Relaxed structures from a DFT study of Te on N's site at the I2 stacking fault on (0001) in AlN (P63mc)

They can include metastable forms and reference structures, such as a clean host or a free molecule. Learned potentials proposed many of the starting structures, and made any amorphous part.

A guest at one site (Al120N119Te, charge +1), relaxed in r2SCAN:
240
Lattice="9.3213 -5.3817 0 0 10.7633 0 -1.5536 -0.8969 24.9637" pbc="T T T"
N 4.661 -2.691 1.849
N 4.661 2.691 1.849
N 0.001 5.382 1.849
N 7.773 -2.692 1.864
N 0.001 0 1.87
N 3.104 -0.002 1.864
N 6.215 0 1.85
N 1.55 2.689 1.864
N 7.768 2.695 1.864
N 3.108 5.382 1.85
N 6.218 5.379 1.864
N 1.555 8.077 1.864
Al 6.212 -3.586 2.435
Al 4.665 -0.899 2.436
Al 7.769 -0.892 2.436
Al 3.111 1.796 2.435
Al 6.211 1.792 2.436
Al 1.554 4.489 2.436
Al 4.658 4.482 2.436
Al 0.001 7.172 2.435
Al 3.112 7.174 2.436
Al 1.552 -0.895 2.457
Al 0.001 1.791 2.457
Al 7.771 4.486 2.456
N 6.208 -3.584 4.327
N 4.667 -0.9 4.329
N 7.769 -0.89 4.329
N 3.114 1.798 4.327
N 6.209 1.791 4.329
N 1.554 4.492 4.329
N 4.656 4.481 4.329
N 0.001 7.168 4.327
N 3.114 7.173 4.329
N 1.549 -0.894 4.371
N 0.001 1.788 4.371
N 7.773 4.488 4.371
Al 4.659 -2.689 4.923
Al 7.751 -2.679 4.905
Al 3.127 0.009 4.905
Al 6.215 0 4.921
Al 1.572 2.703 4.905
Al 4.664 2.693 4.923
Al 7.767 2.67 4.905
Al 0.001 5.379 4.923
Al 3.108 5.382 4.921
Al 6.196 5.391 4.905
Al 1.556 8.051 4.905
Al 0.001 0 4.96
N 4.657 -2.688 6.824
N 7.739 -2.668 6.793
N 3.142 0.014 6.793
N 6.215 0 6.82
N 1.583 2.713 6.793
N 4.666 2.694 6.824
N 7.764 2.655 6.793
N 0.001 5.377 6.824
N 3.108 5.382 6.82
N 6.181 5.396 6.793
N 1.559 8.036 6.793
N 0.001 0 6.95
Al 1.648 -0.951 7.328
Al 0.001 1.903 7.328
Al 7.674 4.431 7.328
Al 6.208 -3.584 7.41
Al 4.675 -0.898 7.415
Al 7.763 -0.885 7.415
Al 3.115 1.798 7.41
Al 6.207 1.783 7.415
Al 1.56 4.497 7.415
Al 4.648 4.484 7.415
Al 0.001 7.168 7.41
Al 3.116 7.165 7.415
N 1.629 -0.94 9.206
Al 0.001 0 9.197
N 0.001 1.88 9.206
N 7.694 4.442 9.206
N 6.22 -3.591 9.316
N 4.671 -0.901 9.315
N 7.767 -0.886 9.315
N 3.103 1.791 9.316
N 6.206 1.788 9.315
N 1.555 4.495 9.315
N 4.652 4.481 9.315
N 0.001 7.182 9.316
N 3.116 7.17 9.315
Al 4.663 -2.692 9.912
Al 7.762 -2.678 9.905
Al 3.122 -0.001 9.905
Al 6.215 0 9.908
Al 1.56 2.703 9.905
Al 4.66 2.69 9.912
Al 7.761 2.68 9.905
Al 0.001 5.384 9.912
Al 3.108 5.382 9.908
Al 6.201 5.381 9.905
Al 1.562 8.061 9.905
Te 0.001 0 11.675
N 4.651 -2.684 11.832
N 7.711 -2.604 11.838
N 3.212 0.007 11.838
N 6.215 0 11.82
N 7.722 2.598 11.838
N 4.672 2.697 11.832
N 1.612 2.778 11.838
N 0.001 5.369 11.832
N 3.108 5.382 11.82
N 6.111 5.388 11.838
N 1.601 7.979 11.838
Al 3.107 -1.793 12.455
Al 6.162 -1.742 12.45
Al 7.75 0.825 12.45
Al 4.733 0.917 12.45
Al 0.001 3.587 12.455
Al 3.161 3.64 12.45
Al 6.216 3.589 12.455
Al 1.573 6.207 12.45
Al 4.59 6.299 12.45
Al 7.408 -4.276 12.598
Al 1.915 1.105 12.598
Al 0.001 8.553 12.598
N 7.712 -4.452 14.438
N 3.1 -1.789 14.359
N 6.195 -1.788 14.364
N 1.611 0.93 14.438
N 4.677 0.912 14.364
N 7.774 0.877 14.364
N 0.001 3.578 14.359
N 3.128 3.594 14.364
N 6.223 3.593 14.359
N 1.549 6.258 14.364
N 4.646 6.293 14.364
N 0.001 8.904 14.438
Al 6.163 -3.557 15.044
Al 1.559 -0.899 14.987
Al 4.65 -0.883 14.982
Al 7.762 -0.913 14.982
Al 0.001 1.799 14.987
Al 3.16 1.824 15.044
Al 6.233 1.797 14.982
Al 1.561 4.468 14.982
Al 4.673 4.499 14.982
Al 7.764 4.482 14.986
Al 0.001 7.116 15.044
Al 3.09 7.179 14.982
N 6.197 -3.577 16.909
N 1.553 -0.896 16.874
N 4.657 -0.891 16.873
N 7.765 -0.904 16.873
N 0.001 1.793 16.874
N 3.126 1.805 16.909
N 6.223 1.795 16.873
N 1.557 4.478 16.873
N 4.666 4.491 16.873
N 7.77 4.486 16.874
N 0.001 7.155 16.909
N 3.1 7.177 16.873
Al 7.765 -4.483 17.474
Al 3.105 -1.792 17.478
Al 6.208 -1.784 17.49
Al 1.557 0.899 17.475
Al 4.673 0.898 17.49
Al 7.764 0.886 17.49
Al 0.001 3.585 17.478
Al 3.115 3.597 17.49
Al 6.218 3.59 17.477
Al 1.559 6.268 17.49
Al 4.65 6.28 17.49
Al 0.001 8.966 17.474
N 7.768 -4.484 19.364
N 3.108 -1.794 19.366
N 6.214 -1.79 19.374
N 1.555 0.897 19.364
N 4.666 0.896 19.374
N 7.766 0.894 19.374
N 0.001 3.588 19.366
N 3.109 3.592 19.374
N 6.215 3.588 19.366
N 1.557 6.276 19.374
N 4.657 6.278 19.374
N 0 8.969 19.364
Al 6.215 -3.588 19.962
Al 1.553 -0.896 19.962
Al 4.66 -0.896 19.97
Al 7.769 -0.898 19.97
Al 0 1.793 19.962
Al 3.108 1.794 19.963
Al 6.216 1.796 19.97
Al 1.554 4.483 19.97
Al 4.663 4.485 19.97
Al 7.769 4.485 19.962
Al 0 7.175 19.962
Al 3.107 7.177 19.97
N 6.215 -3.588 21.853
N 1.553 -0.897 21.852
N 4.66 -0.897 21.858
N 7.769 -0.897 21.859
N 0 1.793 21.852
N 3.107 1.794 21.854
N 6.216 1.796 21.858
N 1.554 4.484 21.858
N 4.663 4.485 21.858
N 7.769 4.485 21.853
N 0 7.177 21.853
N 3.108 7.176 21.859
Al 7.769 -4.486 22.447
Al 3.106 -1.792 22.447
Al 6.214 -1.795 22.446
Al 1.553 0.896 22.446
Al 4.662 0.898 22.446
Al 7.769 0.898 22.448
Al 0.001 3.585 22.447
Al 3.109 3.588 22.446
Al 1.553 6.279 22.446
Al 4.663 6.279 22.448
Al 0 8.97 22.447
Al 6.217 3.589 22.45
N 7.769 -4.486 24.34
N 3.105 -1.792 24.338
N 6.215 -1.796 24.338
N 1.552 0.896 24.34
N 4.663 0.898 24.338
N 7.769 0.899 24.342
N 0.001 3.585 24.338
N 3.11 3.589 24.338
N 6.217 3.589 24.343
N 1.552 6.28 24.338
N 4.663 6.278 24.342
N -0.001 8.971 24.34
Al 6.217 -3.589 24.93
Al -1.552 -0.896 24.934
Al 1.552 -0.898 24.93
Al 4.661 -0.897 24.922
Al 7.768 -0.897 24.922
Al -0.001 1.793 24.93
Al 3.108 1.794 24.922
Al 6.215 1.796 24.93
Al 1.554 4.485 24.922
Al 4.663 4.484 24.93
Al 0.001 7.178 24.93
Al 3.107 7.176 24.922

A guest at one site (Al120N119Te, charge +1), relaxed in r2SCAN:
240
Lattice="9.3213 -5.3817 0 0 10.7633 0 -1.5536 -0.8969 24.9637" pbc="T T T"
N 4.662 -2.69 1.872
N 7.77 -2.692 1.872
N 0.001 0 1.874
N 3.108 0 1.874
N 6.214 0 1.87
N 1.554 2.691 1.874
N 4.66 2.69 1.87
N 7.767 2.691 1.872
N 0.002 5.382 1.872
N 3.107 5.381 1.87
N 6.214 5.381 1.872
N 1.554 8.074 1.872
Al 6.215 -3.588 2.458
Al 1.554 -0.897 2.463
Al 4.662 -0.897 2.461
Al 7.768 -0.897 2.457
Al 0.001 1.794 2.463
Al 3.108 1.794 2.462
Al 6.214 1.794 2.458
Al 1.554 4.485 2.461
Al 4.66 4.484 2.458
Al 7.768 4.484 2.461
Al 0.001 7.176 2.458
Al 3.107 7.176 2.457
N 6.216 -3.588 4.349
N 7.769 -0.898 4.349
N 6.213 1.794 4.349
N 4.66 4.484 4.349
N 0.001 7.177 4.349
N 3.107 7.176 4.349
N 1.554 -0.897 4.358
N 4.663 -0.898 4.355
N 0.001 1.794 4.358
N 3.108 1.794 4.357
N 1.554 4.487 4.355
N 7.767 4.484 4.355
Al 4.662 -2.695 4.934
Al 7.766 -2.689 4.937
Al -0.002 -0.001 4.937
Al 3.11 -0.001 4.937
Al 6.219 0.001 4.934
Al 1.554 2.693 4.938
Al 4.664 2.692 4.937
Al 7.767 2.687 4.934
Al -0.003 5.385 4.934
Al 3.111 5.385 4.934
Al 6.211 5.383 4.934
Al 1.554 8.069 4.937
N 4.664 -2.699 6.827
N 7.765 -2.689 6.833
N -0.006 -0.003 6.837
N 3.114 -0.003 6.837
N 6.223 0.001 6.827
N 1.554 2.698 6.837
N 4.664 2.693 6.833
N 7.765 2.683 6.827
N -0.005 5.389 6.827
N 3.113 5.389 6.827
N 6.206 5.383 6.827
N 1.554 8.069 6.833
Al 6.216 -3.592 7.421
Al 1.554 -0.902 7.402
Al 4.68 -0.908 7.394
Al 7.772 -0.896 7.421
Al -0.004 1.796 7.402
Al 3.112 1.796 7.403
Al 6.213 1.79 7.421
Al 1.554 4.507 7.394
Al 4.657 4.486 7.421
Al 7.749 4.474 7.394
Al -0.002 7.179 7.421
Al 3.11 7.179 7.421
N 6.223 -3.598 9.323
N 1.554 -0.894 9.304
N 4.701 -0.92 9.282
N 7.781 -0.9 9.323
N 0.003 1.792 9.304
N 3.105 1.792 9.304
N 6.206 1.784 9.324
N 1.554 4.531 9.282
N 4.648 4.482 9.324
N 7.728 4.462 9.282
N -0.004 7.188 9.323
N 3.112 7.188 9.324
Al -0.052 -0.03 9.809
Al 3.16 -0.03 9.809
Al 1.554 2.752 9.809
Al 4.675 -2.696 9.907
Al 7.772 -2.693 9.911
Al 6.226 -0.009 9.907
Al 4.657 2.689 9.911
Al 7.754 2.685 9.907
Al 0.003 5.396 9.907
Al 3.105 5.396 9.907
Al 6.203 5.373 9.907
Al 1.554 8.077 9.911
N -0.056 -0.032 11.715
N 3.164 -0.032 11.716
N 1.554 2.756 11.716
N 4.673 -2.693 11.824
N 7.774 -2.694 11.833
N 6.222 -0.009 11.824
N 4.655 2.688 11.833
N 7.756 2.689 11.824
N 0.005 5.393 11.824
N 3.103 5.393 11.824
N 6.207 5.372 11.824
N 1.554 8.079 11.833
Al 1.554 0.897 11.885
Al 7.754 -4.487 12.42
Al 3.116 -1.805 12.42
Al 6.218 -1.796 12.438
Al 4.675 0.895 12.42
Al 7.768 0.897 12.419
Al -0.005 3.601 12.42
Al 3.113 3.601 12.42
Al 6.211 3.586 12.438
Al 1.554 6.283 12.438
Al 4.661 6.279 12.419
Al -0.008 8.959 12.42
Te 1.554 0.897 14.29
N 7.768 0.897 14.33
N 4.661 6.279 14.33
N 7.663 -4.481 14.356
N 3.157 -1.887 14.356
N 6.205 -1.788 14.362
N 4.767 0.901 14.356
N 6.224 3.593 14.362
N -0.056 3.677 14.356
N 3.164 3.677 14.356
N 1.554 6.267 14.362
N -0.049 8.876 14.356
Al 6.138 -3.574 14.968
Al 4.658 -0.895 14.986
Al 7.718 -0.838 14.968
Al 6.291 1.808 14.968
Al 1.554 4.481 14.986
Al 4.712 4.544 14.968
Al 7.771 4.487 14.986
Al -0.026 7.102 14.968
Al 3.134 7.102 14.968
Al 1.554 -1.347 15.123
Al -0.39 2.019 15.123
Al 3.498 2.019 15.123
N 6.204 -3.584 16.869
N 1.554 -0.967 16.947
N 4.656 -0.894 16.883
N 7.759 -0.889 16.869
N -0.06 1.829 16.947
N 3.168 1.829 16.947
N 6.226 1.798 16.869
N 1.554 4.479 16.883
N 4.67 4.493 16.869
N 7.773 4.488 16.883
N -0.002 7.164 16.869
N 3.11 7.164 16.869
Al 1.554 0.897 17.446
Al 7.735 -4.495 17.524
Al 3.134 -1.817 17.524
Al 6.213 -1.793 17.483
Al 4.695 0.886 17.524
Al 7.768 0.897 17.491
Al -0.007 3.622 17.524
Al 3.115 3.622 17.524
Al 6.216 3.589 17.483
Al 1.554 6.277 17.483
Al 4.661 6.279 17.491
Al -0.026 8.946 17.524
N 1.554 0.897 19.346
N 7.756 -4.491 19.397
N 3.119 -1.801 19.397
N 6.218 -1.796 19.373
N 4.673 0.89 19.397
N 7.768 0.897 19.376
N 0 3.602 19.397
N 3.108 3.602 19.397
N 6.212 3.586 19.373
N 1.554 6.282 19.373
N 4.661 6.279 19.376
N -0.011 8.962 19.397
Al 6.21 -3.585 19.989
Al 1.554 -0.896 19.968
Al 4.669 -0.902 19.994
Al 7.763 -0.894 19.989
Al 0.001 1.793 19.968
Al 3.107 1.793 19.968
Al 6.22 1.797 19.989
Al 1.554 4.494 19.994
Al 4.666 4.488 19.989
Al 7.76 4.48 19.994
Al 0 7.17 19.989
Al 3.108 7.17 19.989
N 6.212 -3.586 21.872
N 1.554 -0.895 21.858
N 4.664 -0.898 21.875
N 7.765 -0.896 21.872
N 0.002 1.793 21.858
N 3.106 1.793 21.858
N 6.217 1.796 21.872
N 1.554 4.488 21.875
N 4.664 4.486 21.872
N 7.766 4.483 21.874
N 0.001 7.173 21.872
N 3.107 7.172 21.872
Al 7.77 -4.484 22.463
Al 3.106 -1.793 22.463
Al 6.215 -1.794 22.473
Al 1.554 0.897 22.46
Al 4.66 0.898 22.462
Al 7.768 0.897 22.471
Al 0 3.586 22.463
Al 3.108 3.586 22.462
Al 6.215 3.588 22.473
Al 1.554 6.279 22.473
Al 4.661 6.279 22.471
Al 0.002 8.97 22.463
N 1.554 0.897 24.349
N 7.769 -4.484 24.351
N 3.106 -1.793 24.351
N 6.215 -1.794 24.357
N 4.66 0.898 24.351
N 7.768 0.897 24.356
N 0 3.586 24.351
N 3.108 3.587 24.351
N 6.215 3.588 24.357
N 1.554 6.279 24.357
N 4.661 6.279 24.356
N 0.002 8.97 24.351
Al 3.108 -3.586 24.947
Al 6.216 -3.589 24.947
Al -1.552 -0.896 24.946
Al 1.554 -0.896 24.946
Al 4.66 -0.896 24.944
Al 0.001 1.794 24.946
Al 3.107 1.793 24.944
Al 6.214 1.794 24.947
Al -1.552 4.484 24.947
Al 1.554 4.483 24.944
Al 4.66 4.484 24.947
Al 0 7.177 24.947

A guest at one site (Al120N119Te, charge +1), relaxed in r2SCAN:
240
Lattice="9.3213 -5.3817 0 0 10.7633 0 -1.5536 -0.8969 24.9637" pbc="T T T"
N 4.66 -2.699 1.839
N 7.762 -2.687 1.839
N -0.006 -0.004 1.835
N 6.221 -0.004 1.835
N 7.775 2.695 1.839
N -0.006 5.384 1.839
N 3.108 5.388 1.835
N 6.222 5.384 1.839
N 1.555 8.064 1.839
N 3.108 0.003 1.878
N 1.557 2.688 1.878
N 4.658 2.688 1.878
Al 6.215 -3.588 2.431
Al 1.536 -0.91 2.413
Al 4.679 -0.91 2.413
Al 7.769 -0.898 2.434
Al -0.019 1.784 2.413
Al 6.234 1.784 2.413
Al 1.552 4.506 2.413
Al 4.663 4.506 2.413
Al 7.767 4.484 2.434
Al 0 7.175 2.431
Al 3.108 7.176 2.434
Al 3.108 1.793 2.463
N 6.215 -3.588 4.329
N 1.525 -0.921 4.301
N 4.691 -0.921 4.301
N 7.769 -0.898 4.335
N -0.034 1.779 4.301
N 6.249 1.779 4.301
N 1.549 4.521 4.301
N 4.667 4.521 4.301
N 7.767 4.484 4.335
N 0 7.175 4.329
N 3.108 7.176 4.335
N 3.108 1.793 4.44
Al 3.108 -0.103 4.828
Al 1.465 2.742 4.828
Al 4.75 2.742 4.828
Al 4.666 -2.705 4.923
Al 7.754 -2.689 4.923
Al -0.002 -0.002 4.923
Al 6.217 -0.002 4.923
Al 7.782 2.693 4.923
Al -0.009 5.392 4.923
Al 3.108 5.384 4.923
Al 6.224 5.392 4.923
Al 1.549 8.059 4.923
N 3.108 -0.083 6.7
Al 3.108 1.793 6.72
N 1.483 2.731 6.7
N 4.732 2.731 6.7
N 4.659 -2.707 6.823
N 7.756 -2.682 6.823
N 0.018 0.01 6.837
N 6.197 0.01 6.837
N 7.781 2.7 6.823
N -0.014 5.387 6.823
N 3.108 5.361 6.837
N 6.229 5.387 6.823
N 1.556 8.056 6.823
Al 6.215 -3.588 7.415
Al 1.565 -0.915 7.412
Al 4.65 -0.915 7.412
Al 7.756 -0.891 7.42
Al -0.009 1.812 7.412
Al 6.224 1.812 7.412
Al 1.533 4.483 7.412
Al 4.682 4.483 7.412
Al 7.78 4.491 7.42
Al 0 7.175 7.415
Al 3.108 7.161 7.42
Te 3.108 1.793 9.199
N 6.215 -3.588 9.317
N 1.523 -0.994 9.334
N 4.692 -0.994 9.334
N 7.746 -0.885 9.328
N -0.099 1.815 9.334
N 6.314 1.815 9.334
N 7.79 4.497 9.328
N 1.486 4.559 9.334
N 4.73 4.559 9.334
N 3.108 7.15 9.328
N 0.001 7.175 9.317
Al 4.675 -2.768 9.935
Al 7.695 -2.665 9.935
Al 0.015 0.008 9.93
Al 6.2 0.008 9.93
Al 7.842 2.717 9.935
Al -0.059 5.431 9.935
Al 3.108 5.364 9.93
Al 6.275 5.431 9.935
Al 1.541 7.995 9.935
Al 3.108 -0.42 10.111
Al 1.191 2.9 10.111
Al 5.024 2.9 10.111
N 0.015 0.008 11.839
N 6.201 0.008 11.839
N 3.108 5.365 11.839
N 4.654 -2.714 11.851
N 7.752 -2.674 11.851
N 3.108 -0.068 11.944
N 1.496 2.724 11.944
N 4.719 2.724 11.944
N 7.784 2.707 11.851
N -0.022 5.386 11.851
N 6.237 5.386 11.851
N 1.561 8.05 11.851
Al 7.783 -4.472 12.466
Al 3.108 -1.859 12.54
Al 6.195 -1.788 12.466
Al 1.548 0.893 12.487
Al 4.667 0.893 12.488
Al 7.753 0.91 12.466
Al -0.056 3.62 12.54
Al 3.108 3.594 12.488
Al 6.271 3.62 12.54
Al 1.55 6.258 12.466
Al 4.666 6.258 12.466
Al 0.02 8.975 12.466
N 7.776 -4.479 14.368
N 3.108 -1.818 14.413
N 6.206 -1.791 14.368
N 1.554 0.897 14.385
N 4.661 0.897 14.385
N 7.761 0.902 14.368
N -0.02 3.599 14.413
N 3.108 3.587 14.385
N 6.235 3.599 14.413
N 1.553 6.269 14.368
N 4.662 6.269 14.368
N 0.009 8.973 14.368
Al 6.215 -3.588 14.98
Al 1.557 -0.899 14.997
Al 4.659 -0.899 14.998
Al 7.749 -0.886 15.002
Al 0.001 1.796 14.997
Al 3.108 1.793 14.997
Al 6.214 1.796 14.998
Al 1.552 4.483 14.998
Al 4.664 4.482 14.998
Al 7.788 4.495 15.001
Al 0.001 7.175 14.98
Al 3.108 7.153 15.002
N 6.215 -3.588 16.871
N 1.554 -0.898 16.882
N 4.661 -0.898 16.882
N 7.761 -0.893 16.884
N 0.001 1.794 16.882
N 3.107 1.793 16.882
N 6.215 1.794 16.882
N 1.554 4.484 16.882
N 4.662 4.484 16.882
N 7.776 4.489 16.884
N 0.001 7.175 16.871
N 3.107 7.166 16.884
Al 7.769 -4.482 17.478
Al 3.107 -1.798 17.474
Al 6.212 -1.796 17.479
Al 1.554 0.896 17.479
Al 4.661 0.896 17.478
Al 7.768 0.9 17.478
Al -0.003 3.589 17.474
Al 3.107 3.587 17.478
Al 6.218 3.589 17.474
Al 1.551 6.276 17.479
Al 4.664 6.276 17.478
Al 0.004 8.968 17.478
N 7.768 -4.484 19.366
N 3.107 -1.795 19.364
N 6.213 -1.795 19.367
N 1.554 0.896 19.367
N 4.66 0.896 19.366
N 7.769 0.898 19.366
N 0 3.587 19.364
N 3.107 3.587 19.366
N 6.216 3.588 19.365
N 1.553 6.277 19.367
N 4.663 6.278 19.366
N 0.002 8.968 19.366
Al 6.216 -3.589 19.959
Al 1.555 -0.897 19.959
Al 4.659 -0.897 19.958
Al 7.769 -0.898 19.956
Al 0.001 1.794 19.959
Al 3.107 1.793 19.96
Al 6.214 1.794 19.956
Al 1.553 4.483 19.958
Al 4.661 4.483 19.956
Al 7.77 4.485 19.958
Al 0 7.176 19.959
Al 3.108 7.175 19.956
N 6.216 -3.589 21.849
N 7.77 -0.898 21.847
N 6.213 1.793 21.847
N 4.66 4.483 21.847
N 0 7.177 21.849
N 3.108 7.177 21.847
N 1.554 -0.896 21.852
N 4.659 -0.897 21.851
N 0.002 1.793 21.852
N 3.106 1.792 21.852
N 1.554 4.482 21.851
N 7.77 4.485 21.851
Al 7.77 -4.484 22.44
Al 3.106 -1.794 22.44
Al 6.215 -1.794 22.432
Al 1.554 0.896 22.444
Al 4.66 0.898 22.439
Al 7.768 0.896 22.433
Al 0 3.585 22.44
Al 3.108 3.585 22.439
Al 6.215 3.587 22.432
Al 1.554 6.278 22.432
Al 4.661 6.278 22.433
Al 0.003 8.97 22.44
N 7.771 -4.483 24.337
N 3.104 -1.794 24.336
N 6.215 -1.794 24.322
N 1.554 0.896 24.343
N 4.659 0.899 24.336
N 7.768 0.896 24.324
N -0.001 3.584 24.336
N 3.109 3.584 24.336
N 6.215 3.587 24.322
N 1.554 6.278 24.322
N 4.661 6.278 24.324
N 0.004 8.97 24.337
Al 6.211 -3.585 24.91
Al 1.554 -0.896 24.929
Al 4.664 -0.899 24.908
Al 7.764 -0.896 24.91
Al 0.002 1.792 24.929
Al 3.106 1.792 24.928
Al 6.218 1.796 24.91
Al 1.554 4.488 24.908
Al 4.666 4.486 24.91
Al 7.765 4.482 24.908
Al 0.001 7.17 24.91
Al 3.107 7.17 24.91

A guest at one site (Al120N119Te, charge +1), relaxed in r2SCAN:
240
Lattice="9.3213 -5.3817 0 0 10.7633 0 -1.5536 -0.8969 24.9637" pbc="T T T"
Al 4.662 -2.69 0.002
Al 7.769 -2.69 0
Al 0.001 0 0.002
Al 0.001 5.382 0.002
Al 1.555 8.073 0
N 4.662 -2.691 1.885
N 7.769 -2.69 1.884
N 0.001 0 1.885
N 3.108 0.001 1.879
N 6.216 0.001 1.879
N 1.555 2.69 1.879
N 4.662 2.691 1.877
N 7.768 2.69 1.878
N 0.001 5.382 1.885
N 3.109 5.382 1.879
N 6.214 5.382 1.878
N 1.555 8.073 1.884
Al 6.215 -3.588 2.474
Al 1.555 -0.896 2.476
Al 4.662 -0.895 2.473
Al 7.768 -0.896 2.476
Al 0.002 1.795 2.476
Al 3.109 1.795 2.473
Al 6.215 1.794 2.472
Al 1.556 4.485 2.473
Al 4.662 4.485 2.472
Al 7.768 4.484 2.473
Al 0 7.177 2.474
Al 3.108 7.175 2.476
N 6.216 -3.588 4.361
N 1.555 -0.896 4.364
N 4.663 -0.896 4.362
N 7.769 -0.897 4.364
N 0.001 1.794 4.364
N 3.109 1.794 4.362
N 6.215 1.794 4.361
N 1.556 4.485 4.362
N 4.661 4.485 4.361
N 7.768 4.484 4.362
N 0.001 7.176 4.361
N 3.108 7.176 4.364
Al 4.663 -2.691 4.95
Al 3.109 0 4.95
Al 1.554 2.692 4.95
Al 4.663 2.692 4.949
Al 0.002 5.383 4.95
Al 7.768 -2.691 4.951
Al 0 -0.001 4.951
Al 6.216 0 4.951
Al 7.769 2.69 4.95
Al 3.109 5.383 4.951
Al 6.215 5.383 4.95
Al 1.553 8.072 4.951
N 4.665 -2.69 6.841
N 7.767 -2.693 6.841
N -0.003 -0.002 6.843
N 3.108 -0.001 6.841
N 6.219 -0.001 6.843
N 1.553 2.692 6.841
N 4.663 2.692 6.841
N 7.77 2.689 6.841
N 0.003 5.384 6.841
N 3.108 5.386 6.843
N 6.214 5.384 6.841
N 1.552 8.073 6.841
Al 6.215 -3.587 7.434
Al 1.553 -0.898 7.423
Al 4.664 -0.898 7.423
Al 7.775 -0.9 7.424
Al -0.001 1.793 7.423
Al 3.108 1.794 7.419
Al 6.218 1.793 7.423
Al 1.554 4.488 7.423
Al 4.662 4.488 7.423
Al 7.762 4.481 7.425
Al 0.001 7.176 7.434
Al 3.108 7.183 7.424
N 6.215 -3.587 9.333
N 1.55 -0.896 9.317
N 4.667 -0.896 9.317
N 7.785 -0.906 9.317
N 0 1.789 9.317
N 3.108 1.794 9.311
N 6.217 1.789 9.317
N 1.558 4.489 9.317
N 4.658 4.489 9.317
N 7.753 4.476 9.317
N 0.001 7.176 9.333
N 3.108 7.194 9.317
Al 4.663 -2.684 9.914
Al 7.774 -2.695 9.914
Al -0.017 -0.01 9.881
Al 3.108 -0.002 9.883
Al 6.234 -0.01 9.882
Al 1.553 2.692 9.883
Al 4.664 2.692 9.884
Al 7.764 2.687 9.915
Al 0.008 5.38 9.914
Al 3.108 5.403 9.882
Al 6.209 5.38 9.915
Al 1.554 8.08 9.914
N 4.664 -2.675 11.831
N 7.781 -2.7 11.831
N -0.038 -0.022 11.782
N 3.108 0.005 11.797
N 6.255 -0.022 11.782
N 1.558 2.689 11.797
N 4.658 2.689 11.797
N 7.757 2.681 11.831
N 0.016 5.377 11.831
N 3.108 5.427 11.782
N 6.201 5.377 11.831
N 1.552 8.088 11.831
Al 1.504 0.868 12.323
Al 4.713 0.868 12.323
Al 3.108 3.647 12.323
Al 7.757 -4.496 12.422
Al 3.108 -1.782 12.43
Al 6.231 -1.798 12.422
Al 7.781 0.886 12.422
Al 0.011 3.582 12.43
Al 6.205 3.582 12.43
Al 1.559 6.295 12.422
Al 4.658 6.295 12.422
Al -0.015 8.965 12.422
N 1.5 0.866 14.218
N 4.716 0.866 14.218
N 3.108 3.651 14.218
N 7.759 -4.499 14.338
N 6.233 -1.795 14.338
N 7.779 0.882 14.338
N 1.562 6.295 14.338
N 4.654 6.295 14.338
N -0.017 8.968 14.338
N 3.108 -1.772 14.359
Al 3.108 1.794 14.405
N 0.02 3.577 14.359
N 6.197 3.577 14.359
Al 6.215 -3.587 14.931
Al 1.534 -0.896 14.934
Al 4.682 -0.896 14.934
Al -0.009 1.777 14.934
Al 6.225 1.777 14.934
Al 1.565 4.503 14.934
Al 4.651 4.502 14.934
Al 0.001 7.176 14.931
Al 7.784 -0.905 14.952
Al 7.754 4.476 14.952
Al 3.108 7.193 14.952
N 6.215 -3.587 16.832
Te 3.108 1.794 16.811
N 0.001 7.176 16.832
N 1.487 -0.974 16.857
N 4.73 -0.974 16.857
N 7.79 -0.909 16.864
N -0.1 1.774 16.857
N 6.316 1.774 16.857
N 7.748 4.473 16.864
N 1.522 4.582 16.857
N 4.694 4.582 16.858
N 3.108 7.2 16.864
Al 7.69 -4.505 17.458
Al 6.273 -1.851 17.458
Al 3.108 -1.774 17.467
Al 7.847 0.877 17.458
Al 0.018 3.578 17.467
Al 6.199 3.578 17.467
Al 1.533 6.357 17.458
Al 4.683 6.357 17.458
Al -0.056 8.912 17.458
Al 1.164 0.672 17.64
Al 5.053 0.672 17.641
Al 3.108 4.039 17.641
N 7.758 -4.489 19.361
N 3.108 -1.784 19.37
N 6.225 -1.801 19.361
N 7.78 0.893 19.361
N 0.01 3.583 19.37
N 6.207 3.583 19.37
N 1.553 6.291 19.361
N 4.663 6.291 19.361
N -0.008 8.963 19.361
N 1.495 0.863 19.456
N 4.721 0.863 19.456
N 3.108 3.657 19.456
Al 6.215 -3.587 19.982
Al 1.547 -0.934 20.021
Al 4.669 -0.934 20.021
Al 7.773 -0.899 19.973
Al -0.035 1.807 20.021
Al 3.108 1.794 19.955
Al 6.252 1.807 20.021
Al 1.526 4.51 20.021
Al 4.691 4.51 20.021
Al 7.765 4.483 19.973
Al 0.001 7.176 19.982
Al 3.108 7.181 19.973
N 3.108 1.794 21.849
N 6.215 -3.587 21.867
N 1.554 -0.912 21.892
N 4.662 -0.912 21.892
N 7.767 -0.895 21.863
N -0.012 1.802 21.892
N 6.229 1.802 21.892
N 1.542 4.493 21.892
N 4.675 4.493 21.892
N 7.771 4.486 21.863
N 0.001 7.176 21.867
N 3.108 7.173 21.863
Al 7.763 -4.488 22.482
Al 3.108 -1.804 22.489
Al 6.221 -1.797 22.482
Al 1.554 0.897 22.464
Al 4.663 0.897 22.464
Al 7.775 0.894 22.482
Al -0.008 3.593 22.489
Al 3.108 3.589 22.464
Al 6.224 3.593 22.489
Al 1.555 6.286 22.482
Al 4.662 6.286 22.482
Al -0.005 8.966 22.482
N 7.766 -4.487 24.364
N 3.108 -1.796 24.368
N 6.219 -1.795 24.363
N 1.555 0.898 24.352
N 4.661 0.898 24.352
N 7.772 0.895 24.363
N -0.001 3.59 24.368
N 3.108 3.587 24.352
N 6.218 3.59 24.368
N 1.556 6.283 24.363
N 4.661 6.283 24.363
N -0.003 8.969 24.364
Al 1.554 -0.896 24.956
Al 4.663 -0.896 24.956
Al 0.002 1.793 24.956
Al 3.108 1.794 24.953
Al 6.215 1.793 24.955
Al 1.556 4.486 24.956
Al 4.66 4.485 24.955
